Relaxed structures from a DFT study of gaseous AsMe3; name: trimethylarsine

They can include metastable forms and fragments. An ion may have rearranged or come apart. Learned potentials proposed many of the starting structures.

The neutral form of AsMe3 (1 As, 3 C and 9 H atoms, singlet), relaxed in ωB97X-D3(BJ):
13
pbc="F F F"
As 0.287 0.444 0.883
C -0.839 -1.157 0.911
H -1.057 -1.509 -0.109
H -1.785 -0.933 1.425
H -0.327 -1.957 1.467
C -0.76 1.454 -0.426
H -1.704 1.785 0.033
H -0.198 2.347 -0.738
H -0.986 0.842 -1.313
C 1.64 -0.233 -0.358
H 2.301 0.59 -0.668
H 1.175 -0.677 -1.252
H 2.253 -0.996 0.145

The cation of AsMe3 (1 As, 3 C and 9 H atoms, charge +1, doublet), relaxed in ωB97X-D3(BJ):
13
pbc="F F F"
As 0.171 0.264 0.523
C -0.902 -1.252 0.97
H -1.213 -1.733 0.028
H -1.786 -0.922 1.532
H -0.31 -1.955 1.572
C -0.826 1.555 -0.471
H -1.71 1.858 0.105
H -0.192 2.427 -0.681
H -1.139 1.082 -1.417
C 1.759 -0.255 -0.405
H 2.369 0.633 -0.614
H 1.454 -0.732 -1.351
H 2.325 -0.969 0.208
